Relaxed surfaces of Hf3N2 (R-3m)

Miller indices refer to the conventional cell with roughly a = 3.2 Å, c = 23.3 Å. A slab's termination, or an adsorbate's site, needn't be the most stable one. Unless it was free, the lattice is the bulk crystal's, which may come from another functional.

A (11-20) slab with Hf beyond the crystal's formula (40 Hf and 26 N atoms), relaxed in r2SCAN:
66
Lattice="7.9903 0 0 -2.5777 10.8136 0 0 0 24.6273" pbc="T T F"
Hf 1.587 3.965 7.535
Hf 6.661 5.292 7.546
Hf 3.895 6.81 7.498
Hf 5.133 1.47 7.565
N 0.872 2.013 7.649
N 4.586 8.754 7.622
Hf 7.932 0.024 7.658
N 5.876 3.345 7.661
N 6.503 0.618 9.12
Hf 2.356 1.444 9.122
Hf -0.642 2.703 9.139
Hf 4.288 3.946 9.08
N 0.19 4.761 9.088
N 5.216 6.003 9.081
Hf 1.084 6.807 9.093
Hf -1.897 8.149 9.081
Hf 3.102 9.333 9.14
N -1.228 10.252 9.104
Hf 5.011 1.212 10.706
N 0.841 2.068 10.743
N 5.873 3.335 10.737
Hf 1.694 4.178 10.722
Hf -1.287 5.425 10.662
Hf 3.72 6.618 10.71
N -0.433 7.503 10.689
N 4.616 8.708 10.696
Hf 0.388 9.593 10.662
Hf 7.954 0.004 10.756
N 6.521 0.62 12.34
Hf 2.352 1.485 12.333
Hf -0.644 2.703 12.314
Hf 4.35 3.922 12.294
N 0.181 4.787 12.288
N 5.231 6.023 12.312
Hf 1.082 6.906 12.292
Hf -1.933 8.11 12.314
Hf 3.041 9.314 12.335
N -1.107 10.198 12.316
Hf 5.008 1.229 13.905
N 0.829 2.072 13.89
N 5.861 3.338 13.884
Hf 1.691 4.194 13.921
Hf -1.252 5.403 13.871
N -0.492 7.513 13.932
N 4.557 8.717 13.938
Hf 0.404 9.602 13.917
Hf 3.735 6.628 13.965
Hf 5.411 10.795 13.965
N 6.512 0.646 15.539
Hf 2.414 1.46 15.547
Hf 7.343 2.704 15.488
Hf 4.346 3.963 15.505
N 0.199 4.789 15.507
N 5.352 5.969 15.524
Hf 1.022 6.887 15.488
Hf 6.02 8.071 15.546
Hf 3.04 9.413 15.534
N -1.092 10.217 15.546
N 0.826 2.062 16.967
N 5.829 3.393 16.979
Hf -1.23 5.383 16.969
N -0.462 7.466 17.006
Hf 0.041 0.114 17.081
Hf 5.114 1.442 17.092
Hf 1.568 3.937 17.063
Hf 0.229 9.41 17.13

A (11-20) slab with Hf5 beyond the crystal's formula (44 Hf and 26 N atoms), relaxed in r2SCAN:
70
Lattice="7.9903 0 0 -2.5777 10.8136 0 0 0 26.2318" pbc="T T F"
Hf 1.655 4.031 7.607
Hf 6.707 5.363 7.607
Hf 3.869 6.794 7.554
N 4.563 8.839 7.654
Hf 5.361 10.765 7.713
N 6.576 0.577 9.109
Hf 7.327 2.706 9.118
Hf 4.342 3.995 9.124
N 0.221 4.78 9.106
N 5.209 6.046 9.117
Hf 1.092 6.823 9.098
Hf -1.888 8.11 9.085
N -1.193 10.236 9.098
Hf 2.29 1.506 9.167
Hf 3.128 9.317 9.22
Hf 5.005 1.195 10.666
N 0.81 2.081 10.74
N 5.86 3.296 10.698
Hf 1.699 4.192 10.71
Hf -1.279 5.419 10.655
Hf 3.717 6.604 10.722
N -0.439 7.508 10.709
N 4.615 8.708 10.734
Hf 0.37 9.607 10.664
Hf 7.98 0.001 10.795
N 6.512 0.613 12.325
Hf 2.345 1.502 12.335
Hf 7.337 2.711 12.286
Hf 4.351 3.906 12.303
N 0.164 4.806 12.318
N 5.251 6.019 12.32
Hf 1.066 6.913 12.294
Hf -1.92 8.104 12.313
Hf 3.057 9.312 12.341
N -1.101 10.199 12.323
Hf 5 1.202 13.897
N 0.834 2.09 13.906
N 5.869 3.318 13.909
Hf 1.712 4.205 13.89
Hf 6.688 5.413 13.919
Hf 3.702 6.604 13.938
N -0.482 7.498 13.912
N 4.604 8.711 13.914
Hf 0.417 9.611 13.929
Hf -2.569 10.806 13.945
Hf -0.635 2.702 15.436
N 6.536 0.622 15.492
N 0.153 4.809 15.498
N 5.207 6.009 15.522
Hf 1.051 6.913 15.51
Hf 3.069 9.325 15.522
N -1.091 10.221 15.533
Hf 2.341 1.508 15.566
Hf 4.398 3.91 15.568
Hf 6.048 8.098 15.577
Hf 1.64 4.2 17.012
Hf 5.056 1.198 17.065
N 0.77 2.126 17.123
N 5.961 3.281 17.133
Hf 6.656 5.407 17.147
Hf 3.676 6.694 17.134
N -0.441 7.471 17.115
N 4.548 8.737 17.126
Hf 0.427 9.522 17.108
Hf -2.559 10.812 17.114
Hf -0.593 2.752 18.519
N 0.205 4.678 18.578
Hf -1.939 8.155 18.625
Hf 3.114 9.486 18.625
Hf 0.899 6.723 18.678

A (11-20) slab with Hf3 beyond the crystal's formula (42 Hf and 26 N atoms), relaxed in r2SCAN:
68
Lattice="8.6107 0 0 -3.8267 10.0346 0 0 0 26.2318" pbc="T T F"
Hf 3.816 2.145 7.619
Hf 6.998 2.856 7.647
Hf 0.029 0.138 7.657
N 1.972 1.062 7.667
N 7.819 1.409 9.148
Hf 1.19 2.533 9.136
N 3.19 3.521 9.095
Hf 5.106 4.601 9.112
Hf -0.25 5.342 9.136
Hf 3.441 7.558 9.102
N -3.121 8.768 9.087
Hf 5.836 0.362 9.153
N 1.63 6.43 9.233
Hf -1.158 9.764 9.198
Hf 2.42 4.995 10.65
N 4.319 6.166 10.614
Hf -2.318 7.243 10.609
Hf 8.565 0.02 10.739
N 1.938 1.129 10.719
Hf 7.066 2.84 10.726
N 0.436 3.956 10.743
Hf 0.794 7.807 10.717
N 2.81 8.882 10.684
Hf 4.004 2.177 10.766
Hf 5.84 0.292 12.329
N 7.85 1.407 12.34
Hf 1.202 2.53 12.317
N 3.151 3.63 12.316
Hf 5.144 4.733 12.285
Hf -0.377 5.322 12.343
N 1.639 6.397 12.314
Hf 3.578 7.511 12.289
N -3.075 8.63 12.294
Hf -1.044 9.718 12.343
N 1.957 1.102 13.891
Hf 3.966 2.216 13.903
Hf 7.024 2.825 13.889
N 0.444 3.913 13.938
Hf 2.401 5.033 13.943
N 4.341 6.146 13.917
Hf -2.254 7.221 13.889
Hf 0.836 7.81 13.947
N 2.829 8.913 13.916
Hf 4.778 10.014 13.915
Hf 5.802 0.332 15.466
N 7.868 1.38 15.513
Hf 1.242 2.489 15.492
N 3.17 3.662 15.548
Hf 5.186 4.737 15.515
N -3.066 8.588 15.489
Hf -1.086 9.703 15.505
Hf -0.313 5.3 15.623
N 1.661 6.377 15.618
Hf 3.56 7.548 15.582
Hf 7.138 2.779 17.034
N 4.35 6.113 16.999
N 1.987 1.1 17.083
Hf 3.971 2.147 17.079
N 0.49 3.775 17.145
Hf 2.539 4.985 17.13
Hf -2.381 7.202 17.096
Hf 0.874 7.942 17.119
N 2.79 9.022 17.137
Hf 4.789 10.01 17.095
Hf 5.991 0.364 18.613
N 7.835 1.446 18.565
Hf 1.167 2.371 18.575
Hf -1.018 9.687 18.585

A (11-20) slab with Hf6 beyond the crystal's formula (42 Hf and 24 N atoms), relaxed in r2SCAN:
66
Lattice="7.9903 0 0 -2.5777 10.8136 0 0 0 24.6273" pbc="T T F"
Hf 0.102 0.114 7.544
Hf 5.124 1.353 7.544
Hf 1.578 4.054 7.544
Hf 6.599 5.293 7.544
N 0.856 2.085 7.646
N 5.846 3.322 7.646
Hf 3.698 6.825 7.599
Hf 0.426 9.396 7.599
N 6.548 0.619 9.069
Hf 2.405 1.479 9.07
Hf -0.644 2.703 9.118
Hf 4.297 3.928 9.07
N 0.154 4.788 9.069
N 5.196 6.003 9.06
Hf 1.05 6.903 9.14
Hf -1.933 8.11 9.102
Hf 3.074 9.318 9.14
N -1.072 10.217 9.06
Hf 5.029 1.204 10.713
N 0.834 2.087 10.735
N 5.867 3.32 10.735
Hf 1.672 4.203 10.713
Hf 6.685 5.412 10.672
Hf 3.734 6.638 10.695
N -0.479 7.49 10.744
N 4.603 8.731 10.744
Hf 0.39 9.583 10.695
Hf -2.561 10.808 10.672
N 6.544 0.611 12.314
Hf 2.358 1.491 12.314
Hf -0.644 2.703 12.314
Hf 4.344 3.916 12.314
N 0.157 4.796 12.314
N 5.234 6.012 12.314
Hf 1.053 6.9 12.314
Hf -1.933 8.11 12.314
Hf 3.071 9.321 12.314
N -1.11 10.209 12.314
Hf 5.029 1.204 13.914
N 0.834 2.087 13.892
N 5.867 3.32 13.892
Hf 1.672 4.203 13.914
Hf 3.734 6.638 13.932
N -0.479 7.49 13.883
N 4.603 8.731 13.883
Hf 0.39 9.583 13.932
Hf 6.685 5.412 13.955
Hf -2.561 10.808 13.955
Hf -0.644 2.703 15.509
Hf 1.05 6.903 15.487
Hf -1.933 8.11 15.526
Hf 3.074 9.318 15.487
N 6.548 0.619 15.558
Hf 2.405 1.479 15.557
Hf 4.297 3.928 15.557
N 0.154 4.788 15.558
N 5.196 6.003 15.568
N -1.072 10.217 15.568
N 0.856 2.085 16.981
N 5.846 3.322 16.981
Hf 3.698 6.825 17.028
Hf 0.426 9.396 17.028
Hf 0.102 0.114 17.083
Hf 5.124 1.353 17.084
Hf 1.578 4.054 17.084
Hf 6.599 5.293 17.083

A (11-20) slab with Hf6 beyond the crystal's formula (42 Hf and 24 N atoms), relaxed in r2SCAN:
66
Lattice="8.6107 0 0 -3.8267 10.0346 0 0 0 26.2318" pbc="T T F"
Hf 0.026 0.227 7.63
Hf 3.831 2.142 7.627
N 1.979 1.083 7.665
Hf 6.987 2.886 7.673
Hf 5.855 0.318 9.149
Hf 1.187 2.575 9.13
N 3.18 3.535 9.087
Hf 5.076 4.645 9.112
Hf 3.611 7.672 9.089
N -3.135 8.772 9.098
N 7.81 1.423 9.168
Hf -0.44 5.318 9.179
Hf -1.165 9.751 9.182
N 4.314 6.168 10.627
Hf -2.31 7.248 10.638
Hf 8.571 0.043 10.748
N 1.944 1.133 10.707
Hf 4.007 2.17 10.746
Hf 7.052 2.824 10.742
Hf 2.409 4.97 10.666
N 2.822 8.901 10.7
N 0.408 3.942 10.753
Hf 0.812 7.789 10.752
Hf 5.849 0.28 12.34
Hf 1.192 2.532 12.312
N 3.143 3.645 12.296
Hf 5.14 4.737 12.263
Hf -0.362 5.315 12.344
N 1.633 6.402 12.325
Hf 3.581 7.496 12.28
N -3.076 8.639 12.306
Hf -1.032 9.707 12.325
N 7.843 1.405 12.357
N 1.964 1.103 13.875
Hf 3.957 2.229 13.892
Hf 7.012 2.836 13.907
N 0.445 3.904 13.926
N 4.347 6.141 13.907
Hf -2.268 7.228 13.888
N 2.837 8.898 13.936
Hf 4.788 10.012 13.92
Hf 2.399 5.047 13.952
Hf 0.84 7.807 13.969
Hf 5.8 0.339 15.486
N 7.863 1.376 15.525
Hf 1.236 2.465 15.484
N 3.158 3.642 15.532
Hf 5.168 4.754 15.48
N -3.039 8.601 15.479
Hf -1.072 9.719 15.49
Hf -0.321 5.296 15.593
N 1.666 6.375 15.605
Hf 3.571 7.573 15.566
Hf 7.145 2.793 17.05
N 1.996 1.085 17.064
Hf 3.952 2.191 17.083
N 0.504 3.771 17.133
Hf 2.369 4.871 17.143
Hf -2.191 7.226 17.052
Hf 0.904 7.899 17.12
N 2.8 9.009 17.145
Hf 4.793 9.968 17.102
Hf 5.976 0.367 18.605
N 7.827 1.426 18.567
Hf 1.17 2.281 18.602
Hf -1.007 9.657 18.558

A (11-20) slab (21 Hf and 14 N atoms), relaxed in r2SCAN:
35
Lattice="5.5583 0 0 1.8528 7.7726 0 0 0 24.6273" pbc="T T F"
Hf 2.074 2.469 7.522
Hf 5.337 5.304 7.522
Hf 0 0 7.553
N 3.746 1.301 7.647
N 3.665 6.472 7.647
Hf 2.779 0 9.097
N 0.934 1.277 9.066
Hf 4.704 2.663 9.061
Hf 2.707 5.11 9.061
N 6.477 6.496 9.066
Hf 0 0 10.693
N 3.732 1.289 10.729
Hf 1.886 2.606 10.716
Hf 5.525 5.167 10.716
N 3.679 6.484 10.729
Hf 2.779 0 12.314
N 0.934 1.278 12.314
Hf 4.657 2.644 12.314
Hf 2.754 5.128 12.314
N 6.477 6.494 12.314
Hf 0 0 13.934
N 3.732 1.289 13.899
Hf 1.886 2.606 13.911
Hf 5.525 5.167 13.911
N 3.679 6.484 13.899
Hf 2.779 0 15.53
N 0.934 1.277 15.561
Hf 4.704 2.663 15.567
Hf 2.707 5.11 15.567
N 6.477 6.496 15.561
N 3.746 1.301 16.98
N 3.665 6.472 16.98
Hf 0 0 17.074
Hf 2.074 2.469 17.106
Hf 5.337 5.304 17.106

A (11-20) slab with Hf3 beyond the crystal's formula (42 Hf and 26 N atoms), relaxed in r2SCAN:
68
Lattice="5.5583 0 0 -1.8528 15.5451 0 0 0 24.6273" pbc="T T F"
Hf 5.385 0.053 7.529
Hf 2.008 2.427 7.512
Hf -0.233 5.305 7.518
Hf 1.838 7.781 7.547
Hf 3.937 10.308 7.548
N 3.654 6.479 7.649
N 0.031 9.08 7.648
Hf 1.745 12.952 7.591
N 3.722 1.283 7.652
Hf 2.693 5.105 9.047
N 0.907 1.276 9.056
Hf 4.671 2.673 9.064
N 0.909 6.502 9.062
Hf 4.627 7.785 9.093
N 2.8 9.053 9.064
Hf 1.013 10.419 9.072
Hf -0.915 12.897 9.134
N 2.796 14.244 9.096
Hf 0.923 15.524 9.118
N 3.705 1.275 10.705
Hf 1.866 2.597 10.703
Hf -0.042 5.173 10.712
N 3.673 6.483 10.726
Hf 1.854 7.773 10.695
N 0.026 9.055 10.737
Hf 3.751 10.4 10.716
Hf 1.845 12.946 10.712
Hf -1.851 15.532 10.669
N -0.019 14.246 10.761
Hf 2.779 0 12.314
N 0.926 1.275 12.305
Hf 4.642 2.626 12.293
Hf 2.745 5.126 12.31
N 0.914 6.492 12.313
Hf -0.926 7.773 12.314
N 2.791 9.053 12.314
Hf 0.961 10.419 12.317
Hf -0.936 12.919 12.334
N 2.779 14.27 12.322
N 3.724 1.299 13.866
Hf 1.86 2.599 13.916
Hf -0.045 5.145 13.912
N 3.679 6.49 13.891
Hf 1.852 7.772 13.932
N 0.033 9.062 13.902
Hf 3.748 10.372 13.915
Hf 1.839 12.948 13.924
N 0.001 14.27 13.922
Hf -0.002 0.014 13.958
Hf 2.783 0.021 15.51
N 0.909 1.301 15.532
Hf 4.621 2.648 15.493
Hf -0.921 7.76 15.535
Hf 2.693 5.126 15.555
N 0.906 6.492 15.564
N 2.796 9.043 15.566
Hf 1.013 10.44 15.58
Hf -0.965 12.872 15.563
N 2.798 14.269 15.572
Hf 1.961 2.593 17.036
N 3.674 6.465 16.979
N 0.051 9.066 16.979
N -0.016 14.262 16.975
Hf -0.232 5.237 17.079
Hf 1.868 7.764 17.08
Hf 3.938 10.24 17.11
Hf 1.698 13.118 17.115
Hf -1.68 15.492 17.098

A (11-20) slab with Hf4 beyond the crystal's formula (40 Hf and 24 N atoms), relaxed in r2SCAN:
64
Lattice="8.6107 0 0 -3.8267 10.0346 0 0 0 24.6273" pbc="T T F"
Hf 0 0 7.56
N 1.946 1.181 7.626
Hf 3.791 2.198 7.611
Hf 7.045 2.973 7.626
Hf -2.261 7.061 7.626
Hf 0.993 7.837 7.611
N 2.838 8.854 7.626
Hf 5.838 0.316 9.047
Hf -1.054 9.718 9.047
N 7.839 1.364 9.064
Hf 1.199 2.489 9.136
N 3.16 3.543 9.102
Hf 5.153 4.705 9.14
Hf -0.369 5.329 9.14
N 1.624 6.492 9.102
Hf 3.585 7.546 9.136
N -3.055 8.671 9.064
Hf 2.392 5.017 10.633
Hf 0 0 10.692
N 1.945 1.128 10.692
Hf 3.993 2.187 10.75
Hf 7.078 2.807 10.702
N 0.451 3.928 10.741
N 4.333 6.106 10.741
Hf -2.294 7.228 10.702
Hf 0.791 7.848 10.75
N 2.839 8.907 10.692
Hf 5.857 0.301 12.32
N 7.857 1.386 12.332
Hf 1.196 2.509 12.314
N 3.146 3.632 12.295
Hf 5.146 4.716 12.307
Hf -0.362 5.318 12.307
N 1.638 6.403 12.295
Hf 3.588 7.526 12.314
N -3.073 8.649 12.332
Hf -1.073 9.734 12.32
N 1.941 1.089 13.886
Hf 3.924 2.21 13.925
Hf 7.01 2.831 13.878
N 0.447 3.89 13.935
Hf 2.392 5.017 13.935
N 4.337 6.145 13.935
Hf -2.226 7.204 13.878
Hf 0.859 7.824 13.925
N 2.843 8.946 13.886
Hf 0 0 13.994
Hf 5.849 0.312 15.487
N 7.843 1.474 15.525
Hf 1.193 2.529 15.491
Hf 3.591 7.506 15.491
N -3.059 8.56 15.525
Hf -1.065 9.722 15.487
N 3.164 3.654 15.563
Hf 5.165 4.701 15.58
Hf -0.381 5.334 15.58
N 1.62 6.381 15.563
Hf 3.958 2.044 17.002
Hf 7.212 2.819 17.017
N 0.446 3.836 17.001
N 4.338 6.198 17.001
Hf -2.428 7.215 17.017
Hf 0.826 7.99 17.002
Hf 2.392 5.017 17.067

A (11-20) slab with Hf7 beyond the crystal's formula (46 Hf and 26 N atoms), relaxed in r2SCAN:
72
Lattice="8.6107 0 0 -3.8267 10.0346 0 0 0 26.2318" pbc="T T F"
Hf 0.129 0.061 7.547
N 1.948 1.167 7.631
Hf 3.814 2.152 7.628
Hf 7.049 2.911 7.63
Hf -2.277 7.104 7.631
Hf 0.857 7.844 7.663
Hf 5.836 0.287 9.145
N 7.836 1.381 9.085
Hf 1.191 2.501 9.143
N 3.165 3.538 9.083
Hf 5.145 4.7 9.122
Hf -0.393 5.308 9.149
N 1.593 6.489 9.097
Hf 3.583 7.54 9.121
N -3.049 8.666 9.075
Hf -1.061 9.722 9.109
Hf 2.381 5.023 10.609
N 1.943 1.138 10.709
Hf 3.998 2.181 10.737
Hf 7.059 2.804 10.713
N 4.314 6.137 10.717
Hf -2.294 7.228 10.694
N 2.831 8.897 10.729
Hf 4.776 10.032 10.68
N 0.443 3.919 10.751
Hf 0.804 7.834 10.759
Hf 5.844 0.299 12.332
N 7.862 1.387 12.325
Hf 1.198 2.526 12.315
N 3.138 3.635 12.294
Hf 5.147 4.711 12.283
Hf -0.382 5.325 12.324
N 1.642 6.399 12.305
Hf 3.58 7.516 12.309
N -3.084 8.645 12.32
Hf -1.051 9.731 12.322
N 1.945 1.122 13.907
Hf 3.963 2.21 13.9
Hf 7.031 2.812 13.91
N 0.453 3.898 13.911
Hf 2.4 5.027 13.922
N 4.338 6.145 13.926
Hf -2.249 7.218 13.908
Hf 0.833 7.832 13.949
N 2.842 8.908 13.938
Hf 4.782 10.018 13.917
Hf 5.809 0.328 15.494
N 7.864 1.371 15.523
N 3.149 3.647 15.503
Hf 5.176 4.709 15.473
Hf -0.337 5.315 15.538
N 1.666 6.406 15.515
N -3.074 8.624 15.48
Hf -1.079 9.74 15.519
Hf 1.204 2.511 15.552
Hf 3.599 7.52 15.623
Hf 0.005 0.008 17.089
N 1.97 1.128 17.146
Hf 3.97 2.221 17.086
Hf 7.041 2.821 17.123
Hf 2.397 5.004 17.111
N 4.387 6.055 17.135
Hf -2.237 7.235 17.083
Hf 0.835 7.843 17.11
N 2.815 9.005 17.149
N 0.418 3.877 17.157
Hf 5.993 0.356 18.604
N 7.859 1.342 18.601
Hf 5.123 4.699 18.569
Hf -0.354 5.439 18.601
Hf -1.069 9.632 18.602
Hf 1.067 2.447 18.685

A (11-20) slab with Hf8 beyond the crystal's formula (44 Hf and 24 N atoms), relaxed in r2SCAN:
68
Lattice="8.6107 0 0 -3.8267 10.0346 0 0 0 26.2318" pbc="T T F"
Hf 3.859 2.095 7.624
Hf 7.142 2.924 7.623
Hf 8.581 0.032 7.676
Hf 2.414 4.989 7.678
Hf 5.888 0.363 9.102
N 7.839 1.433 9.128
N 3.161 3.588 9.128
Hf 5.112 4.659 9.099
N 1.661 6.344 9.088
Hf 3.587 7.526 9.109
N -3.094 8.712 9.083
Hf 1.196 2.512 9.168
Hf -0.339 5.27 9.175
Hf -1.101 9.786 9.173
Hf -2.266 7.255 10.649
Hf 8.573 0.03 10.716
Hf 3.955 2.215 10.72
Hf 7.048 2.819 10.716
Hf 2.429 4.989 10.723
N 4.355 6.161 10.685
Hf 0.83 7.783 10.656
N 2.814 8.883 10.684
N 1.954 1.11 10.783
N 0.44 3.914 10.784
Hf 5.829 0.294 12.287
N 7.847 1.403 12.337
Hf 1.2 2.514 12.326
N 3.156 3.624 12.35
Hf 5.168 4.728 12.3
Hf -0.374 5.326 12.334
N 1.638 6.407 12.307
Hf 3.586 7.521 12.287
N -3.071 8.635 12.294
Hf -1.054 9.722 12.321
N 1.959 1.106 13.894
Hf 3.978 2.214 13.945
Hf 7.033 2.821 13.911
N 0.44 3.908 13.938
Hf 2.394 5.022 13.945
N 4.342 6.136 13.924
Hf -2.257 7.217 13.898
Hf 0.812 7.815 13.932
N 2.824 8.92 13.882
Hf 4.78 10.03 13.906
N 7.853 1.399 15.449
N -3.071 8.629 15.448
Hf 5.851 0.294 15.512
Hf 1.234 2.479 15.516
N 3.166 3.66 15.548
N 1.625 6.382 15.547
Hf 3.551 7.554 15.509
Hf -1.068 9.725 15.516
Hf 5.15 4.76 15.575
Hf -0.365 5.288 15.583
N 1.968 1.076 17.104
Hf 3.918 2.146 17.13
Hf 7.081 2.758 17.058
N 0.463 3.832 17.148
Hf 2.393 5.017 17.122
N 4.319 6.199 17.144
Hf -2.292 7.273 17.057
Hf 0.868 7.885 17.133
N 2.819 8.955 17.104
Hf 4.784 10.031 17.064
Hf 5.947 0.414 18.608
Hf 1.225 2.477 18.556
Hf 3.566 7.554 18.554
Hf -1.162 9.619 18.609

A (11-20) slab with Hf9 beyond the crystal's formula (42 Hf and 22 N atoms), relaxed in r2SCAN:
64
Lattice="7.9903 0 0 -2.5777 10.8136 0 0 0 24.6273" pbc="T T F"
Hf 1.58 4.045 7.546
Hf 0.039 0.141 7.553
Hf 4.964 1.236 7.58
N 0.815 2.08 7.647
Hf -1.298 5.517 7.586
Hf 3.726 6.793 7.607
Hf 0.477 9.432 7.603
N -1.103 10.223 9.048
N 6.54 0.594 9.078
Hf 2.362 1.475 9.081
Hf 7.316 2.703 9.116
Hf 4.334 3.891 9.106
N 0.199 4.776 9.063
N 5.176 6.015 9.073
Hf 1.06 6.911 9.144
Hf -1.908 8.117 9.107
Hf 3.084 9.299 9.158
Hf 6.693 5.407 10.648
Hf 5.03 1.209 10.709
N 0.8 2.098 10.711
Hf 1.684 4.205 10.7
Hf 3.751 6.62 10.702
N 4.604 8.726 10.749
Hf 0.403 9.595 10.692
Hf -2.574 10.805 10.69
N 5.86 3.318 10.757
N -0.473 7.506 10.755
N 6.541 0.61 12.323
Hf 2.35 1.496 12.3
Hf -0.644 2.703 12.314
Hf 4.352 3.911 12.328
N 0.161 4.797 12.305
N 5.242 6.012 12.308
Hf 1.056 6.902 12.3
Hf -1.933 8.11 12.314
Hf 3.068 9.319 12.327
N -1.118 10.209 12.319
Hf 5.017 1.202 13.927
N 0.842 2.088 13.871
N 5.901 3.309 13.916
Hf 1.672 4.198 13.919
Hf 6.698 5.415 13.937
Hf 3.72 6.625 13.936
N -0.48 7.495 13.878
N 4.597 8.714 13.872
Hf 0.373 9.6 13.925
Hf 0.009 -0.001 13.979
Hf 2.367 1.516 15.521
Hf -0.614 2.704 15.511
Hf 4.339 3.931 15.547
N 0.161 4.812 15.55
Hf 1.04 6.922 15.469
Hf 6.032 8.104 15.52
Hf 3.063 9.31 15.484
N 6.502 0.631 15.564
N 5.226 5.997 15.579
N -1.053 10.205 15.555
N 5.886 3.327 16.98
Hf 1.738 4.171 17.047
Hf 3.647 6.788 17.024
Hf 0.398 9.427 17.021
Hf 5.422 10.703 17.042
Hf 5.122 1.362 17.081
Hf 6.663 5.266 17.074

A (11-20) slab with Hf2N2 beyond the crystal's formula (38 Hf and 26 N atoms), relaxed in r2SCAN:
64
Lattice="7.9903 0 0 -2.5777 10.8136 0 0 0 26.2318" pbc="T T F"
N 0.788 1.828 7.721
Hf 5.394 10.803 7.732
N 6.58 0.556 9.129
Hf 2.261 1.437 9.101
Hf -0.51 2.756 9.088
Hf 0.969 6.697 9.138
Hf 5.943 8.023 9.124
N -1.189 10.242 9.127
Hf 4.473 4.112 9.163
Hf 3.065 9.363 9.173
N 0.23 4.777 9.276
N 5.203 6.026 9.265
Hf 5.019 1.241 10.63
Hf 0.376 9.576 10.612
N 0.83 2.115 10.661
N 5.87 3.337 10.67
Hf 1.763 4.205 10.738
Hf -1.282 5.407 10.727
Hf 3.643 6.614 10.7
N -0.473 7.486 10.657
N 4.574 8.695 10.693
Hf 5.391 10.794 10.787
N 6.491 0.629 12.31
Hf 2.345 1.484 12.345
Hf 7.341 2.713 12.283
N 0.199 4.796 12.33
N 5.239 6.019 12.338
Hf 1.04 6.909 12.326
Hf 6.049 8.097 12.28
Hf 3.062 9.336 12.32
N -1.106 10.192 12.299
Hf 4.385 3.907 12.351
Hf 5.001 1.219 13.887
N 0.854 2.075 13.922
N 5.874 3.325 13.933
Hf 1.706 4.181 13.912
Hf 3.728 6.608 13.906
N -0.47 7.498 13.893
N 4.569 8.721 13.902
Hf 0.383 9.611 13.881
Hf -2.573 10.804 13.949
Hf -1.281 5.42 13.952
Hf -0.623 2.723 15.445
N 0.195 4.822 15.539
Hf 1.125 6.903 15.531
Hf 6.05 8.11 15.504
Hf 3.005 9.312 15.494
N 6.516 0.589 15.571
Hf 2.327 1.463 15.602
Hf 4.392 3.941 15.62
N 5.241 6.031 15.575
N -1.102 10.18 15.561
N -0.435 7.491 16.967
N 4.538 8.74 16.956
Hf 5.085 1.267 17.13
N 0.766 2.147 17.103
N 5.957 3.275 17.105
Hf 1.703 4.154 17.059
Hf -1.175 5.494 17.108
Hf 3.8 6.82 17.094
Hf 0.295 9.405 17.069
Hf 5.278 10.761 17.143
N 6.558 0.875 18.511
Hf -0.626 2.714 18.5

A (11-20) slab with Hf10 beyond the crystal's formula (46 Hf and 24 N atoms), relaxed in r2SCAN:
70
Lattice="5.5583 0 0 -1.8528 15.5451 0 0 0 27.8364" pbc="T T F"
Hf 1.898 2.72 7.694
Hf -0.045 5.053 7.694
Hf 2.662 0.044 9.115
N 0.964 1.363 9.135
Hf 4.604 2.57 9.126
Hf 2.807 5.203 9.126
N 0.889 6.409 9.135
Hf -0.809 7.729 9.115
Hf 1.055 10.412 9.219
Hf -1.055 12.906 9.219
Hf 0.009 0.04 10.671
N 3.666 1.253 10.707
Hf 1.871 2.658 10.742
Hf -0.018 5.115 10.742
N 3.745 6.52 10.707
Hf 1.844 7.733 10.671
N 0.017 9.078 10.679
N -0.017 14.239 10.679
Hf 3.701 10.401 10.751
Hf 1.857 12.917 10.751
N 0.911 1.266 12.303
Hf 4.631 2.606 12.32
Hf 2.78 5.166 12.32
N 0.942 6.507 12.303
Hf -0.924 7.802 12.276
N 2.794 9.052 12.344
Hf 0.942 10.385 12.311
Hf -0.942 12.933 12.311
N 2.765 14.266 12.344
Hf 0.924 15.516 12.276
Hf 0 0 13.918
N 3.706 1.27 13.916
Hf 1.862 2.633 13.913
Hf -0.009 5.139 13.913
N 3.705 6.503 13.916
Hf 1.853 7.773 13.918
N 0.001 9.042 13.92
Hf 3.715 10.406 13.924
Hf 1.843 12.912 13.924
N -0.001 14.276 13.92
N 0.941 1.279 15.493
Hf 4.647 2.612 15.525
Hf 2.764 5.161 15.525
N 0.912 6.493 15.493
N 2.764 9.038 15.533
Hf 0.926 10.379 15.516
Hf -0.926 12.939 15.516
N 2.794 14.28 15.533
Hf 2.782 0.029 15.56
Hf 4.629 7.743 15.56
Hf 1.849 2.629 17.085
Hf 0.004 5.144 17.085
N -0.04 9.025 17.13
Hf 3.723 10.43 17.094
Hf 1.835 12.887 17.094
N 0.04 14.292 17.13
N 3.723 1.306 17.158
N 3.688 6.467 17.158
Hf 1.861 7.812 17.165
Hf 3.697 15.506 17.165
Hf 4.761 2.639 18.618
Hf 2.65 5.133 18.618
Hf 4.515 7.817 18.721
N 2.817 9.136 18.702
Hf 0.898 10.343 18.71
Hf -0.898 12.975 18.71
N 2.742 14.182 18.702
Hf 1.043 15.501 18.721
Hf 3.751 10.492 20.142
Hf 1.808 12.825 20.142
